Relaxed surfaces of PaSnAu2 (Fm-3m)

Miller indices refer to the conventional cell with roughly a = 7.0 Å. A slab's termination, or an adsorbate's site, needn't be the most stable one. Unless it was free, the lattice is the bulk crystal's, which may come from another functional.

A (110) slab (12 Au, 6 Pa and 6 Sn atoms), relaxed in PBEsol:
24
Lattice="4.9252 0 0 0 6.9653 0 0 0 27.813" pbc="T T F"
Au 2.463 1.636 7.534
Au 2.463 5.329 7.534
Sn 0 3.483 7.674
Pa 0 0 8.152
Pa 2.463 3.483 9.898
Sn 2.463 0 10.282
Au 0 1.884 10.368
Au 0 5.082 10.368
Au 2.463 1.815 12.522
Au 2.463 5.15 12.522
Pa 0 0 12.737
Sn 0 3.483 12.801
Sn 2.463 0 15.012
Pa 2.463 3.483 15.076
Au 0 1.668 15.291
Au 0 5.297 15.291
Au 2.463 1.599 17.445
Au 2.463 5.366 17.445
Sn 0 3.483 17.531
Pa 0 0 17.915
Pa 2.463 3.483 19.661
Sn 2.463 0 20.139
Au 0 1.846 20.279
Au 0 5.119 20.279

A (111) slab (16 Au, 8 Pa and 8 Sn atoms), relaxed in PBEsol:
32
Lattice="4.9252 0 0 0 8.5307 0 0 0 31.5856" pbc="T T F"
Sn 0 2.863 8.065
Au 2.463 1.413 8.568
Au 0 5.705 8.94
Au 2.463 7.121 9.176
Pa 2.463 4.166 9.741
Pa 0 0.084 9.851
Au 0 2.895 10.931
Sn 2.463 1.361 11.737
Sn 0 5.706 11.818
Au 2.463 4.224 12.694
Au 0 8.521 12.805
Pa 2.463 7.035 13.672
Pa 0 2.882 13.921
Au 2.463 1.355 14.661
Au 0 5.744 14.872
Sn 2.463 4.266 15.792
Sn 0 8.53 15.794
Au 2.463 7.052 16.714
Au 0 2.91 16.925
Pa 2.463 1.383 17.664
Pa 0 5.761 17.914
Au 2.463 4.275 18.78
Au 0 0.041 18.891
Sn 0 2.904 19.849
Sn 2.463 7.09 19.768
Au 2.463 1.37 20.655
Pa 2.463 4.181 21.735
Pa 0 0.1 21.845
Au 0 5.675 22.409
Au 2.463 7.091 22.646
Au 0 2.852 23.017
Sn 2.463 1.402 23.521

A (331) slab (28 Au, 14 Pa and 14 Sn atoms), relaxed in PBEsol:
56
Lattice="4.9252 0 0 0 21.4684 0 0 0 26.6856" pbc="T T F"
Sn 0 3.308 8.005
Au 2.463 1.806 8.228
Au 0 12.367 8.573
Au 2.463 19.904 8.741
Au 0 9.062 8.789
Pa 0 0.129 8.986
Pa 2.463 10.727 8.968
Au 2.463 13.703 8.993
Sn 0 18.197 9.191
Au 0 5.838 9.319
Sn 2.463 7.404 9.315
Au 2.463 16.545 9.299
Pa 2.463 4.167 10.149
Pa 0 14.936 10.132
Au 0 2.471 10.724
Sn 2.463 0.699 11.044
Sn 0 11.285 11.181
Au 2.463 9.522 11.528
Pa 2.463 18.586 11.51
Au 0 20.217 11.539
Pa 0 7.883 11.703
Au 0 17.029 12.13
Au 2.463 6.276 12.272
Sn 2.463 15.208 12.409
Sn 0 4.648 12.501
Au 0 13.601 12.782
Au 2.463 2.925 13.023
Pa 0 1.13 13.343
Pa 2.463 11.864 13.343
Au 2.463 20.803 13.662
Au 0 10.127 13.904
Sn 0 19.08 14.185
Sn 2.463 8.521 14.277
Au 2.463 17.452 14.414
Au 0 6.699 14.555
Pa 0 15.845 14.982
Au 0 3.511 15.147
Pa 2.463 5.142 15.176
Au 2.463 14.206 15.158
Sn 0 12.443 15.504
Sn 2.463 1.561 15.642
Au 0 21.257 15.962
Pa 2.463 19.561 16.536
Pa 0 8.792 16.554
Au 2.463 7.183 17.386
Sn 2.463 16.324 17.371
Au 0 17.89 17.366
Sn 0 5.531 17.495
Pa 0 2.131 17.7
Au 2.463 10.025 17.692
Pa 2.463 13.002 17.718
Au 2.463 3.824 17.944
Au 0 14.666 17.896
Au 0 11.361 18.113
Au 2.463 0.453 18.458
Sn 0 20.421 18.681
